Relaxed structures: In2Se3-oct on WSi2N4

In the stack, the two sheets are strained by up to about 3% to share a cell.

The stack (In8N28Se12Si14W7), relaxed in r2SCAN+rVV10:
69
Lattice="7.8654 0 0 3.9327 6.8117 0 0 0 31.1" pbc="T T F"
N 1.686 0.324 7.048
N 6.742 1.298 7.048
N 3.933 2.271 7.048
N 8.989 3.244 7.048
N 6.18 4.217 7.048
N 3.371 5.19 7.048
N 8.427 6.163 7.048
Si 3.371 0.649 7.514
Si 8.428 1.622 7.513
Si 5.618 2.595 7.514
Si 2.809 3.568 7.514
Si 7.866 4.541 7.513
Si 5.056 5.514 7.513
Si 10.113 6.487 7.513
N 3.371 0.649 9.251
N 8.428 1.622 9.251
N 5.618 2.595 9.251
N 2.809 3.568 9.252
N 7.866 4.541 9.251
N 5.056 5.514 9.251
N 10.113 6.487 9.251
W 0 0 10.485
W 5.057 0.973 10.486
W 2.247 1.946 10.487
W 7.303 2.919 10.485
W 4.494 3.892 10.486
W 9.552 4.865 10.485
W 6.742 5.839 10.485
N 3.372 0.649 11.719
N 8.426 1.621 11.719
N 5.618 2.594 11.719
N 2.809 3.568 11.722
N 7.866 4.54 11.714
N 5.055 5.516 11.717
N 10.115 6.488 11.719
Si 3.374 0.648 13.46
Si 8.426 1.621 13.461
Si 5.618 2.597 13.46
Si 2.808 3.568 13.465
Si 7.865 4.54 13.453
Si 5.057 5.516 13.458
Si 10.114 6.486 13.459
N 1.688 0.325 13.917
N 6.74 1.298 13.921
N 3.934 2.271 13.922
N 8.985 3.243 13.914
N 6.18 4.22 13.905
N 3.372 5.191 13.92
N 8.429 6.159 13.908
Se 0.306 0.17 17.299
Se 4.237 0.174 17.303
Se 2.28 3.579 17.299
Se 6.209 3.57 17.305
In 2.274 1.307 18.661
In 6.208 1.305 18.664
In 4.242 4.712 18.662
In 8.175 4.712 18.661
Se 4.243 2.44 20.361
Se 8.178 2.44 20.359
Se 6.21 5.845 20.359
Se 10.142 5.846 20.359
In 4.242 2.44 22.864
In 8.176 2.44 22.864
In 6.209 5.845 22.863
In 10.141 5.846 22.864
Se 0.309 0.169 24.154
Se 4.242 0.169 24.155
Se 2.276 3.576 24.156
Se 6.209 3.575 24.155
